Relaxed structures: Fm-3m BaS(100) on Imma SiB3(100)

4 cells of BaS(100) on 1 of SiB3(100), with [001] along [001]; the film is strained by −1.8% and −2.9% in the plane and +1.1% along its normal. The learned potential PET-MAD placed the film on the substrate, for up to three pairs of terminations. DFT then relaxed up to 6 Å on each side of the interface, with the rest of the substrate held and the rest of the film rigid, and the same atoms of each slab alone.

The interface (144 B, 24 Ba, 24 S and 48 Si atoms), relaxed in r2SCAN+rVV10:
240
Lattice="6.1996 0 0 0 12.5422 0 0 0 56" pbc="T T F"
Si 0.878 3.12 6.832
Si 5.349 9.391 6.818
B 5.392 0.054 7.301
B 5.416 6.2 7.298
B 0.81 6.325 7.306
B 0.786 12.472 7.302
B 0.09 1.461 7.69
B 0.117 4.791 7.701
B 6.113 7.732 7.691
B 6.087 11.064 7.699
B 1.468 0.83 8.596
B 4.787 1.018 8.575
Si 3.071 1.993 8.598
Si 3.091 4.279 8.621
B 4.809 5.244 8.577
B 1.488 5.439 8.607
B 4.734 7.1 8.594
B 1.415 7.292 8.578
Si 3.13 8.266 8.593
Si 3.109 10.549 8.62
B 1.392 11.515 8.579
B 4.713 11.708 8.602
B 0.035 1.424 9.525
B 0.052 4.848 9.532
B 6.164 7.695 9.525
B 6.149 11.119 9.53
B 5.236 0.046 10.04
B 5.247 6.225 10.039
B 0.963 6.318 10.042
B 0.952 12.495 10.039
Si 0.398 3.131 10.573
Si 5.808 9.403 10.574
Si 2.701 3.131 10.868
Si 3.504 9.402 10.866
B 4.063 0.028 11.303
B 4.067 6.243 11.301
B 2.137 6.299 11.303
B 2.132 12.514 11.302
B 3.08 1.409 11.848
B 3.081 4.861 11.847
B 3.12 7.68 11.848
B 3.12 11.132 11.847
B 1.681 0.869 12.764
B 4.488 0.934 12.764
Si 6.184 1.94 12.764
Si 6.184 4.332 12.764
B 4.488 5.337 12.764
B 1.681 5.402 12.764
B 4.519 7.14 12.764
B 1.712 7.205 12.764
Si 0.016 8.211 12.764
Si 0.016 10.603 12.764
B 1.712 11.608 12.764
B 4.519 11.673 12.764
B 3.084 1.414 13.69
B 3.084 4.857 13.69
B 3.116 7.685 13.69
B 3.116 11.128 13.69
B 4.062 0.02 14.227
B 2.137 6.291 14.227
B 4.062 6.251 14.227
B 2.137 12.522 14.227
Si 2.706 3.136 14.7
Si 3.494 9.407 14.7
Si 0.394 3.136 15.004
Si 5.806 9.407 15.004
B 5.237 0.02 15.477
B 0.963 6.291 15.477
B 5.237 6.251 15.477
B 0.963 12.522 15.477
B 0.016 1.414 16.014
B 0.016 4.857 16.014
B 6.184 7.685 16.014
B 6.184 11.128 16.014
B 1.419 0.869 16.94
B 4.812 0.934 16.94
Si 3.116 1.94 16.94
Si 3.116 4.332 16.94
B 4.812 5.337 16.94
B 1.419 5.402 16.94
B 4.781 7.14 16.94
B 1.388 7.205 16.94
Si 3.084 8.211 16.94
Si 3.084 10.603 16.94
B 1.388 11.608 16.94
B 4.781 11.673 16.94
B 0.016 1.414 17.866
B 0.016 4.857 17.866
B 6.184 7.685 17.866
B 6.184 11.128 17.866
B 5.237 0.02 18.403
B 0.963 6.291 18.403
B 5.237 6.251 18.403
B 0.963 12.522 18.403
Si 0.394 3.136 18.876
Si 5.806 9.407 18.876
Si 2.706 3.136 19.18
Si 3.494 9.407 19.18
B 4.062 0.02 19.653
B 2.137 6.291 19.653
B 4.062 6.251 19.653
B 2.137 12.522 19.653
B 3.084 1.414 20.19
B 3.084 4.857 20.19
B 3.116 7.685 20.19
B 3.116 11.128 20.19
B 1.681 0.869 21.116
B 4.488 0.934 21.116
Si 6.184 1.94 21.116
Si 6.184 4.332 21.116
B 4.488 5.337 21.116
B 1.681 5.402 21.116
B 4.519 7.14 21.116
B 1.712 7.205 21.116
Si 0.016 8.211 21.116
Si 0.016 10.603 21.116
B 1.712 11.608 21.116
B 4.519 11.673 21.116
B 3.084 1.414 22.043
B 3.084 4.857 22.043
B 3.116 7.685 22.043
B 3.116 11.128 22.043
B 4.062 0.02 22.579
B 2.137 6.291 22.579
B 4.062 6.251 22.579
B 2.137 12.522 22.579
Si 2.706 3.136 23.052
Si 3.494 9.407 23.052
Si 0.394 3.136 23.357
Si 5.806 9.407 23.357
B 5.237 0.02 23.83
B 0.963 6.291 23.83
B 5.237 6.251 23.83
B 0.963 12.522 23.83
B 0.016 1.414 24.366
B 0.016 4.857 24.366
B 6.184 7.685 24.366
B 6.184 11.128 24.366
B 1.419 0.869 25.293
B 4.812 0.934 25.293
Si 3.116 1.94 25.293
Si 3.116 4.332 25.293
B 4.812 5.337 25.293
B 1.419 5.402 25.293
B 4.781 7.14 25.293
B 1.388 7.205 25.293
Si 3.084 8.211 25.293
Si 3.084 10.603 25.293
B 1.388 11.608 25.293
B 4.781 11.673 25.293
B 0.018 1.393 26.219
B 0.009 4.863 26.223
B 6.181 7.701 26.22
B 6.17 11.101 26.158
B 5.2 6.264 26.75
B 5.251 12.54 26.725
B 0.919 6.303 26.804
B 0.967 12.497 26.782
Si 0.39 3.113 27.21
Si 5.889 9.437 27.177
Si 2.705 3.088 27.552
Si 3.543 9.344 27.553
B 3.997 6.255 27.999
B 4.11 12.502 27.969
B 2.029 6.297 28.149
B 2.176 12.471 28.089
B 3.02 4.84 28.544
B 3.219 11.075 28.536
B 3.176 1.351 28.571
B 3.063 7.667 28.659
Si 0.189 10.42 29.249
B 4.66 0.8 29.383
Si 0.117 1.851 29.439
Si 6.168 4.222 29.446
B 4.5 5.3 29.367
B 4.536 7.072 29.446
B 4.729 11.572 29.353
B 1.859 11.49 29.601
B 1.844 0.799 29.652
B 1.662 5.32 29.66
B 1.687 7.137 29.791
Si 6.1 8.199 29.994
B 3.182 4.73 30.345
B 3.36 1.309 30.409
B 3.429 10.963 30.356
B 3.24 7.565 30.516
B 4.139 6.091 30.836
B 4.3 12.422 30.813
Si 4.13 3.089 30.971
B 2.547 12.408 31.047
B 2.409 6.14 31.121
Si 4.231 9.225 31.202
Ba 1.357 9.495 32.519
Ba 1.446 3.179 32.567
S 1.713 0.019 32.848
S 1.682 6.239 32.944
S 4.602 3.4 33.104
Ba 4.777 0.303 33.45
Ba 4.778 6.667 33.379
S 4.437 9.739 33.367
S 1.482 2.959 36.098
Ba 1.545 6.12 36.299
S 1.463 9.241 36.262
Ba 1.558 12.362 36.324
Ba 4.593 3.034 36.379
Ba 4.58 9.288 36.435
S 4.632 6.103 36.494
S 4.645 12.401 36.538
Ba 1.51 2.998 39.584
S 4.61 2.998 39.584
S 1.51 6.133 39.584
Ba 4.61 6.133 39.584
Ba 1.51 9.269 39.584
S 4.61 9.269 39.584
S 1.51 12.404 39.584
Ba 4.61 12.404 39.584
S 1.51 2.998 42.813
Ba 4.61 2.998 42.813
Ba 1.51 6.133 42.813
S 4.61 6.133 42.813
S 1.51 9.269 42.813
Ba 4.61 9.269 42.813
Ba 1.51 12.404 42.813
S 4.61 12.404 42.813
Ba 1.514 3.001 46.045
Ba 4.614 6.136 46.045
Ba 1.514 9.272 46.045
Ba 4.614 12.407 46.045
S 4.614 3.001 46.054
S 1.514 6.137 46.054
S 4.614 9.272 46.054
S 1.514 12.408 46.054
S 1.515 2.997 49.204
Ba 4.614 2.995 49.224
Ba 1.515 6.13 49.224
S 4.615 6.132 49.204
S 1.515 9.268 49.204
Ba 4.614 9.266 49.224
Ba 1.515 12.402 49.224
S 4.615 12.403 49.204

The strained slab of Fm-3m BaS(100) alone (24 Ba and 24 S atoms), relaxed in r2SCAN+rVV10:
48
Lattice="6.1996 0 0 0 12.5422 0 0 0 30.24" pbc="T T F"
Ba 1.554 3.125 7.098
S 4.655 3.127 7.115
S 1.556 6.261 7.115
Ba 4.654 6.26 7.091
Ba 1.554 9.395 7.099
S 4.654 9.397 7.114
S 1.554 12.531 7.115
Ba 4.653 12.53 7.099
S 1.551 3.128 10.268
Ba 4.65 3.128 10.272
Ba 1.551 6.262 10.272
S 4.651 6.264 10.264
S 1.551 9.398 10.269
Ba 4.651 9.396 10.274
Ba 1.551 12.533 10.273
S 4.65 12.534 10.264
Ba 1.55 3.126 13.509
S 4.649 3.126 13.509
S 1.55 6.261 13.509
Ba 4.649 6.261 13.509
Ba 1.55 9.397 13.509
S 4.649 9.397 13.509
S 1.55 12.532 13.509
Ba 4.649 12.532 13.509
S 1.55 3.126 16.737
Ba 4.649 3.126 16.737
Ba 1.55 6.261 16.737
S 4.649 6.261 16.737
S 1.55 9.397 16.737
Ba 4.649 9.397 16.737
Ba 1.55 12.532 16.737
S 4.649 12.532 16.737
Ba 1.553 3.128 19.97
S 4.653 3.129 19.979
S 1.553 6.265 19.979
Ba 4.653 6.264 19.97
Ba 1.553 9.399 19.97
S 4.653 9.4 19.979
S 1.553 12.536 19.979
Ba 4.653 12.535 19.97
S 1.554 3.125 23.129
Ba 4.654 3.123 23.149
Ba 1.554 6.258 23.149
S 4.654 6.26 23.129
S 1.554 9.396 23.129
Ba 4.654 9.394 23.149
Ba 1.554 12.53 23.149
S 4.654 12.531 23.129

The interface (144 B, 24 Ba, 24 S and 48 Si atoms), relaxed in r2SCAN+rVV10:
240
Lattice="6.1996 0 0 0 12.5422 0 0 0 57.6" pbc="T T F"
Si 3.209 9.412 7.116
Si 5.437 9.403 7.652
B 0.766 0.062 8.031
B 0.764 6.2 8.03
B 5.363 0.109 8.084
B 5.361 6.152 8.085
B 6.125 7.674 8.4
B 6.126 11.131 8.401
B 0.007 1.439 8.548
B 0.007 4.824 8.546
Si 3.087 8.169 9.138
Si 3.088 10.624 9.176
B 1.453 0.928 9.341
B 1.454 5.333 9.341
B 1.397 7.182 9.301
B 1.399 11.622 9.303
B 4.759 1.021 9.395
Si 3.089 2.025 9.374
Si 3.087 4.229 9.378
B 4.755 5.235 9.393
B 4.716 7.076 9.367
B 4.718 11.726 9.368
B 6.17 7.659 10.238
B 6.172 11.147 10.241
B 0.025 1.46 10.314
B 0.023 4.801 10.312
B 5.245 0.045 10.817
B 5.244 6.218 10.814
B 0.966 6.275 10.788
B 0.968 12.529 10.79
Si 5.812 9.402 11.263
Si 0.419 3.131 11.36
Si 3.485 9.407 11.521
Si 2.733 3.134 11.634
B 4.063 0.021 12.061
B 4.062 6.246 12.061
B 2.141 6.293 12.05
B 2.143 12.517 12.051
B 3.083 1.411 12.61
B 3.082 4.859 12.611
B 3.12 7.692 12.582
B 3.121 11.119 12.587
B 1.681 0.869 13.514
B 4.488 0.934 13.514
Si 6.184 1.94 13.514
Si 6.184 4.332 13.514
B 4.488 5.337 13.514
B 1.681 5.402 13.514
B 4.519 7.14 13.514
B 1.712 7.205 13.514
Si 0.016 8.211 13.514
Si 0.016 10.603 13.514
B 1.712 11.608 13.514
B 4.519 11.673 13.514
B 3.084 1.414 14.44
B 3.084 4.857 14.44
B 3.116 7.685 14.44
B 3.116 11.128 14.44
B 4.062 0.02 14.977
B 2.137 6.291 14.977
B 4.062 6.251 14.977
B 2.137 12.522 14.977
Si 2.706 3.136 15.45
Si 3.494 9.407 15.45
Si 0.394 3.136 15.755
Si 5.806 9.407 15.755
B 5.237 0.02 16.227
B 0.963 6.291 16.227
B 5.237 6.251 16.227
B 0.963 12.522 16.227
B 0.016 1.414 16.764
B 0.016 4.857 16.764
B 6.184 7.685 16.764
B 6.184 11.128 16.764
B 1.419 0.869 17.69
B 4.812 0.934 17.69
Si 3.116 1.94 17.69
Si 3.116 4.332 17.69
B 4.812 5.337 17.69
B 1.419 5.402 17.69
B 4.781 7.14 17.69
B 1.388 7.205 17.69
Si 3.084 8.211 17.69
Si 3.084 10.603 17.69
B 1.388 11.608 17.69
B 4.781 11.673 17.69
B 0.016 1.414 18.617
B 0.016 4.857 18.617
B 6.184 7.685 18.617
B 6.184 11.128 18.617
B 5.237 0.02 19.153
B 0.963 6.291 19.153
B 5.237 6.251 19.153
B 0.963 12.522 19.153
Si 0.394 3.136 19.626
Si 5.806 9.407 19.626
Si 2.706 3.136 19.931
Si 3.494 9.407 19.931
B 4.062 0.02 20.404
B 2.137 6.291 20.404
B 4.062 6.251 20.404
B 2.137 12.522 20.404
B 3.084 1.414 20.94
B 3.084 4.857 20.94
B 3.116 7.685 20.94
B 3.116 11.128 20.94
B 1.681 0.869 21.867
B 4.488 0.934 21.867
Si 6.184 1.94 21.867
Si 6.184 4.332 21.867
B 4.488 5.337 21.867
B 1.681 5.402 21.867
B 4.519 7.14 21.867
B 1.712 7.205 21.867
Si 0.016 8.211 21.867
Si 0.016 10.603 21.867
B 1.712 11.608 21.867
B 4.519 11.673 21.867
B 3.084 1.414 22.793
B 3.084 4.857 22.793
B 3.116 7.685 22.793
B 3.116 11.128 22.793
B 4.062 0.02 23.329
B 2.137 6.291 23.329
B 4.062 6.251 23.329
B 2.137 12.522 23.329
Si 2.706 3.136 23.803
Si 3.494 9.407 23.803
Si 0.394 3.136 24.107
Si 5.806 9.407 24.107
B 5.237 0.02 24.58
B 0.963 6.291 24.58
B 5.237 6.251 24.58
B 0.963 12.522 24.58
B 0.016 1.414 25.117
B 0.016 4.857 25.117
B 6.184 7.685 25.117
B 6.184 11.128 25.117
B 1.419 0.869 26.043
B 4.812 0.934 26.043
Si 3.116 1.94 26.043
Si 3.116 4.332 26.043
B 4.812 5.337 26.043
B 1.419 5.402 26.043
B 4.781 7.14 26.043
B 1.388 7.205 26.043
Si 3.084 8.211 26.043
Si 3.084 10.603 26.043
B 1.388 11.608 26.043
B 4.781 11.673 26.043
B 0.022 1.427 26.967
B 0.022 4.844 26.967
B 6.186 7.683 26.959
B 6.186 11.13 26.959
B 5.25 0.022 27.525
B 5.25 6.249 27.525
B 0.973 6.288 27.494
B 0.973 12.526 27.494
Si 5.831 9.407 27.94
Si 0.346 3.136 28.016
Si 3.533 9.406 28.233
Si 2.669 3.136 28.366
B 2.152 6.311 28.737
B 2.152 12.502 28.737
B 4.067 0.009 28.819
B 4.067 6.262 28.819
B 3.129 7.727 29.269
B 3.129 11.086 29.269
B 3.074 1.384 29.36
B 3.074 4.888 29.36
B 1.68 7.262 30.131
B 1.68 11.551 30.13
B 1.622 0.802 30.194
Si 6.164 1.889 30.246
Si 6.164 4.382 30.249
B 1.622 5.469 30.195
Si 0.008 8.288 30.185
Si 0.008 10.525 30.185
B 4.484 0.897 30.309
B 4.484 5.374 30.31
B 4.539 7.2 30.296
B 4.54 11.614 30.296
B 3.064 7.696 31.059
B 3.065 11.117 31.059
B 3.011 1.39 31.207
B 3.01 4.881 31.208
B 2.224 6.41 31.51
B 2.224 12.404 31.509
B 3.921 6.309 31.753
B 3.921 12.504 31.753
Si 0.165 3.134 32.132
Si 2.443 3.136 32.124
Ba 4.58 9.406 33.297
S 4.655 6.287 33.591
S 4.655 12.526 33.591
Ba 1.544 6.328 34.254
Ba 1.544 12.485 34.253
S 2.067 3.136 34.522
S 1.503 9.407 34.461
Ba 4.929 3.135 34.688
S 1.604 0.035 37.529
S 1.604 6.235 37.53
Ba 1.602 9.406 37.492
Ba 4.707 6.353 37.645
Ba 4.708 12.459 37.645
Ba 1.722 3.135 37.672
S 4.699 9.406 37.712
S 4.837 3.135 37.755
Ba 1.637 -0.001 40.836
S 4.737 -0.001 40.836
S 1.637 3.135 40.836
Ba 4.737 3.135 40.836
Ba 1.637 6.271 40.836
S 4.737 6.271 40.836
S 1.637 9.406 40.836
Ba 4.737 9.406 40.836
S 1.637 -0.001 44.065
Ba 4.737 -0.001 44.065
Ba 1.637 3.135 44.065
S 4.737 3.135 44.065
S 1.637 6.271 44.065
Ba 4.737 6.271 44.065
Ba 1.637 9.406 44.065
S 4.737 9.406 44.065
Ba 1.641 0.002 47.297
S 4.74 0.003 47.307
S 1.641 3.138 47.307
Ba 4.74 3.138 47.297
Ba 1.641 6.273 47.297
S 4.74 6.274 47.307
S 1.641 9.409 47.307
Ba 4.74 9.409 47.297
Ba 1.641 3.132 50.477
S 4.742 3.134 50.456
S 1.642 6.27 50.456
Ba 4.741 6.268 50.477
Ba 1.641 9.403 50.477
S 4.742 9.405 50.456
S 1.642 12.541 50.456
Ba 4.741 12.539 50.477
